Relaxed structures from a DFT study of an O vacancy near the interface of amorphous HfO2 on amorphous In3GaZn2O8

They can include metastable forms and reference structures, such as a clean host or a free molecule. Learned potentials proposed many of the starting structures, and made any amorphous part.

A reaction's end (Ga10H2Hf40In30O159Zn20, charge +2), relaxed in r2SCAN:
261
Lattice="11 0 0 0 11 0 0 0 26.6804" pbc="T T T"
O 4.328 5.72 0.318
In 1.72 9.271 0.292
O 5.087 10.978 0.502
O 3.476 8.26 0.718
Ga 0.84 4.085 0.752
O 10.495 5.385 0.875
In 9.625 1.824 0.975
Zn 5.073 1.859 1.077
O 0.402 7.785 1.127
O 6.987 5.296 1.432
Zn 6.903 7.396 1.427
O 7.409 9.649 1.479
O 8.854 7.341 1.569
In 9.622 9.38 1.811
O 0.57 2.62 1.915
O 0.71 10.203 1.936
O 1.932 5.045 1.997
In 4.848 9.506 1.986
In 1.853 0.958 2.078
In 3.663 6.485 2.111
Zn 7.227 0.384 2.342
In 8.879 5.262 2.322
O 3.569 2.157 2.407
Ga 0.74 6.464 2.412
O 9.237 0.389 2.489
O 6.414 2.246 2.516
Zn 5.941 4.1 2.491
O 9.129 3.193 2.751
O 5.38 7.601 2.754
O 3.131 10.405 2.97
Zn 3.028 3.785 3.316
O 2.132 7.333 3.294
O 4.596 5.01 3.474
O 5.788 10.685 3.567
O 10.512 5.897 3.654
Zn 4.28 0.879 3.818
In 1.563 9.229 3.771
O 10.282 9.072 3.905
Zn 7.76 2.417 3.969
In 10.977 3.417 3.975
O 0.699 1.281 4.236
O 7.893 5.618 4.222
In 9.964 0.115 4.534
In 5.765 6.575 4.664
In 9.242 7.36 4.684
O 1.854 3.886 4.825
O 8.02 0.671 4.946
O 7.28 8.083 4.877
In 6.645 9.927 5.356
O 3.51 1.372 5.457
O 9.783 3.653 5.641
O 7.049 3.077 5.664
O 3.858 6.887 5.738
Ga 8.075 4.641 5.839
O 1.873 9.18 5.831
In 1.548 1.316 6.21
In 2.61 5.244 6.229
O 6.305 5.472 6.339
O 4.746 9.704 6.368
O 10.719 0.079 6.522
O 9.884 7.975 6.553
Ga 3.398 8.43 6.616
Zn 5.483 3.569 6.845
Ga 4.246 0.425 6.868
In 7.63 1.431 6.963
Zn 0.312 9.196 6.982
O 7.484 10.356 7.22
O 5.565 1.559 7.406
O 8.799 5.349 7.423
O 0.993 5.565 7.443
O 3.802 4.178 7.499
In 10.546 4.012 7.672
O 2.71 0.37 7.852
O 0.848 2.324 7.931
Ga 9.124 7.091 7.932
O 9.077 2.326 8.093
Zn 6.433 6.031 8.139
O 2.964 8.089 8.426
In 10.333 0.592 8.565
O 7.524 7.577 8.746
O 6.35 4.048 8.777
O 0.523 9.753 8.879
Zn 1.389 6.689 8.982
In 7.033 9.698 9.109
O 10.384 7.033 9.28
Zn 5.407 1.315 9.41
Zn 2.104 2.045 9.384
In 4.341 4.439 9.539
In 2.634 9.947 9.461
O 4.92 10.39 9.599
O 7.273 1.169 9.708
O 5.315 6.389 9.745
O 9.074 10.033 9.737
In 8.017 3.346 9.762
O 10.031 4.26 9.801
O 3.987 2.442 9.904
O 2.667 5.632 10.184
Ga 10.515 8.79 10.272
O 10.444 1.224 10.521
In 3.728 7.368 10.641
O 1.299 7.905 10.746
O 2.294 0.514 10.753
Ga 9.783 5.921 10.788
In 6.976 7.061 11.012
O 6.584 9.084 11.144
In 8.547 0.571 11.245
O 1.645 3.005 11.19
O 7.984 5.266 11.167
O 9.142 7.668 11.336
In 10.608 3.056 11.613
O 3.486 9.15 11.603
Ga 5.1 10.13 11.562
O 8.498 2.695 11.777
Zn 0.747 0.382 11.854
In 3.55 1.944 11.951
O 4.033 4.074 12.107
In 2.04 4.848 12.072
O 10.822 9.681 12.077
O 5.413 0.884 12.244
O 10.865 5.257 12.18
O 5.248 6.8 12.459
In 1.358 8.329 12.801
Zn 8.09 4.241 12.898
O 8.026 10.678 13.005
In 9.117 8.799 13.101
O 10.805 1.5 13.175
Ga 4.981 5.141 13.216
O 2.24 6.467 13.462
O 2.608 0.997 13.593
O 5.177 9.847 13.686
O 6.414 4.147 13.759
O 1.209 3.893 13.947
O 10.668 7.556 13.937
Zn 5.794 8.014 13.924
O 7.662 7.707 14.036
Hf 6.362 0.39 14.176
Zn 3.356 10.352 14.338
O 9.252 4.642 14.398
Hf 0.077 5.64 14.377
Zn 9.786 0.722 14.7
Hf 1.183 2.037 14.684
O 2.237 8.761 14.731
O 4.339 5.29 14.989
O 5.21 1.935 15.085
O 8.087 0.365 15.371
Hf 3.103 6.928 15.384
O 0.489 10.953 15.408
Zn 8.344 6.716 15.471
O 10.417 2.416 15.726
Hf 5.845 3.892 15.707
O 4.875 7.948 15.658
O 1.517 5.795 15.97
O 2.508 2.419 16.218
O 5.864 10.763 16.197
O 7.511 2.769 16.33
O 7.026 5.422 16.331
O 10.02 5.983 16.274
O 3.123 10.734 16.313
Hf 9.238 3.904 16.378
Hf 1.359 9.739 16.665
Hf 4.334 1.218 16.802
O 7.637 7.868 17.056
Hf 5.794 8.887 17.164
Hf 7.767 0.864 17.277
O 2.509 7.798 17.34
O 4.795 3.466 17.407
O 10.809 8.307 17.385
O 0.043 4.094 17.627
Hf 0.622 6.432 17.695
O 9.483 10.684 17.654
Hf 1.916 3.32 17.884
O 8.547 4.604 18.225
O 5.944 1.253 18.341
Hf 7.115 6.041 18.266
Hf 9.04 8.809 18.321
O 5.325 7.286 18.415
O 9.059 2.007 18.451
O 4.496 9.806 18.512
O 7.214 9.981 18.492
O 1.286 10.676 18.487
O 3.343 1.932 18.66
O 2.152 5.128 18.752
O 0.829 2.124 19.104
Hf 10.445 0.542 19.276
H 6.003 4.776 19.282
Hf 3.571 8.086 19.337
Hf 5.161 2.921 19.381
Hf 10.037 3.666 19.459
O 10.647 5.863 19.517
O 8.324 7.167 19.468
O 1.47 7.695 19.756
H 7.707 2.299 19.893
O 9.994 9.475 20
Hf 5.882 10.596 20.015
Hf 2.49 0.65 20.058
O 6.944 2.564 20.44
O 3.62 6.519 20.629
O 4.58 1.067 20.658
O 8.67 4.511 20.716
Hf 1.503 5.762 20.662
O 2.738 9.694 20.708
O 9.833 1.933 20.782
O 5.099 8.987 20.934
O 0.659 0.176 21.014
O 4.444 3.718 21.097
O 0.459 3.99 21.051
Hf 9.28 6.356 21.144
Hf 0.703 9.069 21.203
O 7.361 10.69 21.31
O 2.337 1.954 21.657
O 0.08 6.976 21.894
Hf 0.354 2.14 22.114
O 8.065 7.64 22.106
Hf 7.543 3.643 22.159
Hf 4.371 5.535 22.257
O 6.395 5.299 22.37
O 2.244 5.639 22.542
Hf 4.174 2.149 22.637
Hf 3.903 9.144 22.599
Hf 8.218 9.577 22.642
O 1.962 8.566 22.811
O 10.23 9.419 22.791
O 4.207 0.051 23.081
O 8.783 5.304 23.081
O 6.223 2.39 23.187
O 8.914 2.647 23.326
O 4.789 7.375 23.278
O 4.029 4.039 23.594
O 0.626 0.674 23.736
O 0.458 3.253 23.829
Hf 7.233 6.66 23.833
Hf 1.34 6.882 23.843
O 7.249 8.714 24.23
O 8.626 10.96 24.225
O 3.227 1.842 24.541
Hf 9.755 4.197 24.592
Hf 7.526 1.714 24.706
Hf 10.503 10.254 24.703
O 3.753 9.208 24.841
O 6.128 0.224 24.911
O 10.908 5.922 24.885
O 5.739 5.786 24.986
O 2.799 6.295 25.037
O 0.586 8.508 25.246
Hf 4.125 0.126 25.265
Hf 1.192 1.875 25.301
O 8.034 3.538 25.501
O 8.392 6.326 25.473
Hf 3.862 4.293 25.584
Hf 4.467 7.383 25.615
Hf 7.263 9.908 26.092
O 10.854 0.548 26.218
O 10.599 3.098 26.202
O 9.273 9.165 26.208
O 5.296 3.112 26.317
O 2.168 3.513 26.282
Zn 6.732 4.691 26.315
Hf 10.024 7.133 26.357
O 2.398 0.321 26.512
O 6.064 8.262 26.524
O 7.942 0.966 26.63

A reaction's end (Ga10H2Hf40In30O159Zn20, charge +2), relaxed in r2SCAN:
261
Lattice="11 0 0 0 11 0 0 0 26.6804" pbc="T T T"
O 4.334 5.723 0.321
In 1.721 9.266 0.296
O 5.087 10.981 0.502
Ga 0.834 4.085 0.747
O 3.475 8.256 0.718
O 10.496 5.389 0.891
In 9.618 1.829 0.966
Zn 5.073 1.859 1.075
O 0.394 7.786 1.128
O 6.988 5.286 1.427
Zn 6.9 7.385 1.432
O 7.416 9.654 1.484
O 8.848 7.337 1.577
In 9.623 9.379 1.811
O 0.566 2.619 1.911
O 0.71 10.202 1.938
O 1.93 5.04 2
In 4.853 9.5 1.978
In 1.852 0.958 2.065
In 3.659 6.484 2.11
Zn 7.228 0.387 2.341
In 8.875 5.259 2.327
O 3.564 2.157 2.402
Ga 0.733 6.46 2.41
O 9.24 0.393 2.486
O 6.406 2.243 2.523
Zn 5.931 4.097 2.48
O 9.125 3.192 2.753
O 5.378 7.596 2.759
O 3.133 10.404 2.962
Zn 3.021 3.783 3.315
O 2.126 7.329 3.294
O 4.591 5.005 3.474
O 5.789 10.68 3.566
O 10.511 5.892 3.661
Zn 4.283 0.878 3.805
In 1.567 9.229 3.767
O 10.283 9.071 3.906
Zn 7.756 2.415 3.967
In 10.974 3.417 3.969
O 0.7 1.284 4.231
O 7.89 5.615 4.224
In 9.967 0.117 4.526
In 5.765 6.567 4.662
In 9.242 7.359 4.681
O 1.852 3.869 4.834
O 8.021 0.667 4.944
O 7.279 8.074 4.888
O 3.515 1.374 5.447
In 6.647 9.922 5.351
O 9.781 3.649 5.641
O 7.048 3.071 5.664
O 3.858 6.878 5.741
Ga 8.072 4.637 5.837
O 1.877 9.173 5.829
In 1.551 1.337 6.199
In 2.61 5.235 6.231
O 6.3 5.463 6.339
O 4.747 9.701 6.368
O 10.725 0.083 6.516
O 9.884 7.974 6.553
Ga 3.401 8.424 6.61
Zn 5.481 3.561 6.843
Ga 4.246 0.424 6.854
In 7.633 1.425 6.956
Zn 0.312 9.198 6.972
O 7.485 10.351 7.219
O 5.568 1.55 7.406
O 8.794 5.348 7.422
O 0.988 5.563 7.439
O 3.801 4.167 7.502
In 10.54 4.009 7.668
O 2.713 0.382 7.844
O 0.848 2.326 7.93
Ga 9.117 7.091 7.928
O 9.073 2.32 8.095
Zn 6.436 6.022 8.136
O 2.972 8.089 8.427
In 10.337 0.589 8.557
O 7.519 7.575 8.746
O 6.354 4.04 8.778
O 0.527 9.75 8.872
Zn 1.373 6.676 8.979
In 7.035 9.7 9.11
O 10.368 7.029 9.283
Zn 5.41 1.296 9.405
Zn 2.111 2.047 9.377
In 2.637 9.957 9.443
In 4.35 4.429 9.542
O 4.914 10.374 9.61
O 7.274 1.147 9.713
O 5.318 6.383 9.745
O 9.081 10.022 9.737
In 8.017 3.334 9.765
O 10.031 4.253 9.8
O 3.997 2.431 9.902
O 2.67 5.622 10.168
Ga 10.517 8.782 10.265
O 10.445 1.217 10.514
In 3.715 7.376 10.588
O 1.295 7.888 10.728
O 2.303 0.509 10.752
Ga 9.777 5.911 10.79
In 6.976 7.059 11.004
In 8.553 0.554 11.248
O 1.656 3 11.183
O 7.982 5.255 11.17
O 6.603 9.091 11.152
O 9.134 7.656 11.351
In 10.617 3.048 11.605
O 3.48 9.129 11.606
Ga 5.1 10.111 11.577
Zn 0.749 0.373 11.837
O 8.504 2.68 11.776
In 3.567 1.938 11.944
O 4.053 4.074 12.097
In 2.054 4.844 12.059
O 10.831 9.67 12.066
O 5.43 0.876 12.248
O 10.872 5.247 12.173
O 5.292 6.8 12.474
In 1.383 8.334 12.778
Zn 8.094 4.223 12.9
O 8.075 10.689 13.041
In 9.138 8.786 13.112
O 10.833 1.495 13.164
Ga 4.995 5.141 13.216
O 2.264 6.472 13.434
O 2.651 0.994 13.598
O 5.188 9.833 13.668
O 6.428 4.162 13.779
O 1.238 3.895 13.934
O 10.695 7.546 13.923
Zn 5.808 8.003 13.942
O 7.684 7.783 14.14
Hf 6.375 0.391 14.171
Zn 3.379 10.347 14.349
O 9.275 4.603 14.396
Hf 0.078 5.63 14.359
Zn 9.792 0.706 14.684
Hf 1.217 2.038 14.665
O 2.247 8.766 14.717
O 4.335 5.297 14.986
O 5.257 1.938 15.106
Hf 3.087 6.932 15.349
O 8.078 0.451 15.401
O 0.486 10.93 15.39
Zn 8.339 6.717 15.525
O 10.472 2.398 15.692
Hf 5.856 3.912 15.731
O 4.87 7.928 15.685
O 1.515 5.812 15.947
O 5.846 10.706 16.144
O 2.524 2.435 16.215
O 10.021 5.963 16.267
O 3.124 10.734 16.322
O 7.529 2.827 16.366
Hf 9.315 3.853 16.372
O 6.984 5.466 16.372
Hf 1.356 9.736 16.663
Hf 4.322 1.243 16.802
O 7.602 7.856 17.135
Hf 5.8 8.95 17.124
Hf 7.797 0.94 17.315
O 4.782 3.509 17.416
O 2.487 7.8 17.353
O 10.789 8.304 17.387
O 0.104 4.104 17.628
Hf 0.62 6.429 17.688
O 9.469 10.687 17.661
Hf 1.98 3.343 17.9
H 4.686 6.398 18.016
O 8.614 4.604 18.202
O 5.914 1.233 18.291
O 9.238 2.064 18.28
Hf 7.246 5.98 18.313
Hf 9.037 8.829 18.347
O 5.2 7.135 18.38
O 4.53 9.74 18.499
O 7.21 10.002 18.507
O 1.283 10.681 18.479
O 3.36 1.906 18.638
O 2.182 5.177 18.748
O 0.9 2.142 19.139
Hf 10.472 0.566 19.24
H 6.007 4.838 19.282
Hf 5.217 2.936 19.433
Hf 3.444 8.191 19.425
Hf 10.044 3.665 19.468
O 10.667 5.872 19.52
O 8.349 7.183 19.505
O 1.428 7.747 19.789
O 9.983 9.508 20.012
Hf 5.881 10.631 20.018
Hf 2.473 0.725 20.079
O 6.865 2.623 20.422
O 3.595 6.585 20.632
O 4.552 1.08 20.666
O 9.82 1.95 20.728
O 8.675 4.55 20.689
Hf 1.499 5.77 20.673
O 2.705 9.748 20.716
O 5.054 9.007 20.909
O 0.63 0.204 21.02
O 4.318 3.757 21.066
O 0.456 4.001 21.066
Hf 9.298 6.359 21.19
Hf 0.668 9.114 21.242
O 7.303 10.673 21.361
O 2.304 1.962 21.702
O 0.096 6.985 21.918
Hf 7.509 3.54 22.029
Hf 0.303 2.142 22.124
O 8.039 7.639 22.102
Hf 4.376 5.53 22.238
O 6.396 5.247 22.341
O 2.251 5.652 22.546
Hf 4.157 2.167 22.646
Hf 3.906 9.15 22.623
Hf 8.194 9.562 22.671
O 1.968 8.583 22.818
O 10.215 9.413 22.806
O 4.192 0.062 23.089
O 8.819 5.34 23.071
O 6.203 2.372 23.202
O 8.928 2.62 23.275
O 4.805 7.376 23.267
O 4.038 4.054 23.595
O 0.605 0.678 23.74
O 0.458 3.259 23.831
Hf 7.236 6.618 23.812
Hf 1.343 6.888 23.853
O 8.62 10.943 24.239
O 7.247 8.682 24.252
O 3.226 1.858 24.55
Hf 9.74 4.2 24.556
Hf 7.527 1.713 24.68
Hf 10.498 10.254 24.721
O 3.772 9.21 24.842
O 6.13 0.213 24.909
O 10.916 5.918 24.895
O 5.741 5.782 24.985
O 2.806 6.304 25.042
O 0.589 8.511 25.248
Hf 4.127 0.135 25.266
Hf 1.185 1.886 25.297
O 8.034 3.529 25.47
O 8.389 6.298 25.476
Hf 3.864 4.297 25.586
Hf 4.481 7.381 25.613
Hf 7.262 9.91 26.098
O 10.852 0.555 26.225
O 10.592 3.109 26.196
O 9.273 9.158 26.215
O 5.295 3.12 26.326
O 2.166 3.519 26.282
Zn 6.746 4.683 26.306
Hf 10.016 7.12 26.358
O 2.395 0.317 26.507
O 7.936 0.972 26.624
O 6.055 8.271 26.551

A reaction's end (Ga10H2Hf40In30O159Zn20, charge +2), relaxed in r2SCAN:
261
Lattice="11 0 0 0 11 0 0 0 26.6804" pbc="T T T"
O 4.337 5.753 0.326
In 1.721 9.278 0.294
O 5.083 -0.001 0.511
Ga 0.839 4.092 0.748
O 3.479 8.277 0.721
O 10.502 5.397 0.892
In 9.63 1.836 0.967
Zn 5.072 1.874 1.08
O 0.404 7.793 1.129
O 6.992 5.303 1.427
Zn 6.905 7.402 1.432
O 7.42 9.663 1.485
O 8.855 7.348 1.583
In 9.627 9.389 1.811
O 0.572 2.625 1.911
O 0.711 10.213 1.938
O 1.937 5.053 1.995
In 4.854 9.516 1.983
In 1.861 0.965 2.058
In 3.661 6.503 2.117
Zn 7.229 0.399 2.336
In 8.878 5.267 2.326
O 3.568 2.167 2.411
Ga 0.736 6.467 2.411
O 9.242 0.403 2.488
O 6.412 2.256 2.521
Zn 5.935 4.111 2.474
O 9.132 3.201 2.753
O 5.383 7.612 2.763
O 3.132 10.414 2.969
Zn 3.024 3.798 3.311
O 2.125 7.339 3.3
O 4.596 5.018 3.471
O 5.788 10.695 3.569
O 10.513 5.899 3.661
Zn 4.278 0.888 3.816
In 1.565 9.239 3.769
O 10.284 9.079 3.908
Zn 7.759 2.423 3.964
In 10.975 3.421 3.975
O 0.696 1.291 4.242
O 7.891 5.621 4.225
In 9.964 0.123 4.528
In 5.764 6.574 4.665
In 9.241 7.365 4.679
O 1.852 3.891 4.824
O 8.018 0.672 4.942
O 7.279 8.08 4.895
In 6.643 9.928 5.352
O 3.505 1.371 5.459
O 9.777 3.647 5.645
O 7.043 3.076 5.66
O 3.854 6.884 5.744
Ga 8.07 4.64 5.837
O 1.874 9.186 5.833
In 1.541 1.313 6.211
In 2.604 5.241 6.232
O 6.297 5.466 6.34
O 4.746 9.702 6.374
O 10.71 0.076 6.524
O 9.884 7.966 6.554
Ga 3.395 8.429 6.615
Zn 5.477 3.565 6.84
Ga 4.242 0.424 6.864
In 7.63 1.431 6.947
Zn 0.306 9.196 6.976
O 7.482 10.358 7.222
O 5.566 1.554 7.406
O 8.788 5.342 7.428
O 0.985 5.553 7.45
O 3.797 4.169 7.5
In 10.531 4.002 7.676
O 2.71 0.372 7.857
O 0.834 2.315 7.935
Ga 9.116 7.085 7.929
O 9.062 2.313 8.104
Zn 6.435 6.018 8.139
O 2.965 8.086 8.429
In 10.318 0.581 8.569
O 7.517 7.573 8.747
O 6.348 4.035 8.783
O 0.514 9.745 8.878
Zn 1.374 6.676 8.983
In 7.025 9.696 9.108
O 10.366 7.017 9.284
Zn 5.406 1.306 9.402
Zn 2.101 2.035 9.373
In 4.341 4.428 9.538
In 2.628 9.944 9.459
O 4.917 10.386 9.617
O 7.264 1.153 9.743
O 5.315 6.38 9.745
O 9.064 10.02 9.746
In 8.004 3.32 9.78
O 10.016 4.241 9.808
O 3.983 2.429 9.899
O 2.667 5.623 10.179
Ga 10.5 8.776 10.265
O 10.423 1.205 10.531
In 3.722 7.368 10.615
O 1.285 7.89 10.729
O 2.28 0.505 10.754
Ga 9.769 5.899 10.793
In 6.973 7.055 11.006
O 1.642 2.994 11.178
O 7.97 5.247 11.184
O 6.598 9.086 11.15
In 8.534 0.543 11.275
O 9.131 7.646 11.345
In 10.605 3.034 11.615
O 3.478 9.141 11.594
Ga 5.105 10.118 11.581
O 8.491 2.675 11.802
Zn 0.732 0.358 11.85
In 3.541 1.929 11.938
O 4.045 4.059 12.097
In 2.04 4.83 12.06
O 10.803 9.659 12.075
O 10.855 5.23 12.184
O 5.411 0.891 12.282
O 5.26 6.797 12.462
In 1.336 8.293 12.778
Zn 8.105 4.232 12.913
In 9.113 8.769 13.115
O 8.033 10.664 13.063
O 10.825 1.492 13.177
Ga 4.96 5.147 13.208
O 2.241 6.444 13.439
O 2.636 0.975 13.593
O 5.184 9.822 13.65
O 6.412 4.164 13.785
O 1.24 3.873 13.939
O 10.664 7.519 13.934
Zn 5.804 7.998 13.939
O 7.668 7.694 14.079
Hf 6.343 0.393 14.196
Zn 3.347 10.292 14.276
O 9.252 4.608 14.423
Hf 0.077 5.606 14.376
Zn 9.781 0.735 14.701
Hf 1.216 2.021 14.682
O 2.206 8.732 14.688
O 4.32 5.281 14.978
O 5.204 1.951 15.235
O 8.056 0.514 15.393
Hf 3.082 6.936 15.364
O 0.464 10.93 15.388
Zn 8.341 6.695 15.514
O 10.482 2.429 15.714
Hf 5.865 3.922 15.681
O 4.861 7.93 15.661
O 1.521 5.777 15.962
O 5.828 10.683 16.132
O 2.551 2.374 16.235
O 10.029 5.958 16.278
O 3.098 10.617 16.252
O 7.502 2.87 16.374
Hf 9.302 3.881 16.421
O 6.942 5.489 16.368
Hf 1.305 9.698 16.655
Hf 4.271 1.042 16.836
O 7.635 7.893 17.081
Hf 5.793 8.879 17.16
Hf 7.79 0.967 17.313
O 2.472 7.799 17.311
O 10.777 8.299 17.382
O 4.663 3.959 17.56
O 0.092 4.116 17.661
Hf 0.632 6.429 17.7
O 9.472 10.707 17.653
H 4.453 4.882 17.781
Hf 1.968 3.331 17.891
O 5.926 1.359 18.235
O 8.559 4.653 18.228
O 9.237 2.095 18.267
Hf 7.136 6.068 18.309
Hf 9.031 8.846 18.339
O 5.287 7.301 18.418
O 1.301 10.679 18.447
O 4.489 9.891 18.472
O 7.202 10.043 18.492
O 3.427 1.942 18.611
O 2.195 5.162 18.747
O 0.94 2.117 19.122
Hf 10.491 0.574 19.228
H 6.042 4.863 19.406
Hf 3.568 8.142 19.364
Hf 5.251 2.952 19.521
Hf 10.013 3.69 19.476
O 10.669 5.889 19.526
O 8.337 7.209 19.489
O 1.485 7.726 19.757
Hf 2.51 0.705 20.047
O 10.014 9.512 19.989
Hf 5.899 10.642 20.021
O 6.895 2.617 20.469
O 4.588 1.105 20.664
O 9.851 1.948 20.714
O 8.694 4.559 20.732
Hf 1.52 5.778 20.667
O 3.628 6.576 20.651
O 2.739 9.74 20.703
O 5.086 9.025 20.889
O 0.668 0.201 20.991
O 0.481 3.996 21.04
O 4.336 3.759 21.113
Hf 9.298 6.387 21.171
Hf 0.712 9.102 21.202
O 7.333 10.687 21.352
O 2.337 1.95 21.675
O 0.106 7 21.9
Hf 0.345 2.146 22.097
Hf 7.515 3.575 22.074
O 8.044 7.655 22.103
Hf 4.38 5.558 22.277
O 6.398 5.27 22.37
O 2.249 5.657 22.55
Hf 3.909 9.166 22.598
Hf 4.164 2.174 22.669
Hf 8.215 9.577 22.666
O 1.974 8.592 22.81
O 10.232 9.429 22.786
O 4.216 0.067 23.085
O 8.825 5.36 23.086
O 6.205 2.389 23.226
O 8.925 2.634 23.285
O 4.81 7.407 23.267
O 4.034 4.061 23.619
O 0.626 0.683 23.728
O 0.464 3.259 23.815
Hf 7.251 6.641 23.824
Hf 1.344 6.903 23.848
O 8.633 10.956 24.239
O 7.27 8.7 24.254
O 3.228 1.848 24.55
Hf 9.754 4.205 24.554
Hf 7.536 1.721 24.69
Hf 10.515 10.263 24.702
O 3.759 9.223 24.838
O 6.139 0.22 24.919
O 10.921 5.929 24.894
O 5.742 5.808 24.987
O 2.812 6.322 25.037
O 0.597 8.52 25.244
Hf 4.135 0.135 25.272
Hf 1.191 1.893 25.29
O 8.044 3.543 25.474
O 8.39 6.318 25.493
Hf 3.867 4.323 25.604
Hf 4.481 7.406 25.616
Hf 7.281 9.917 26.096
O 10.859 0.564 26.212
O 10.603 3.118 26.192
O 9.289 9.17 26.217
O 5.298 3.147 26.343
O 2.172 3.525 26.281
Zn 6.757 4.704 26.303
Hf 10.025 7.131 26.361
O 2.399 0.329 26.514
O 6.061 8.289 26.547
O 7.946 0.981 26.63
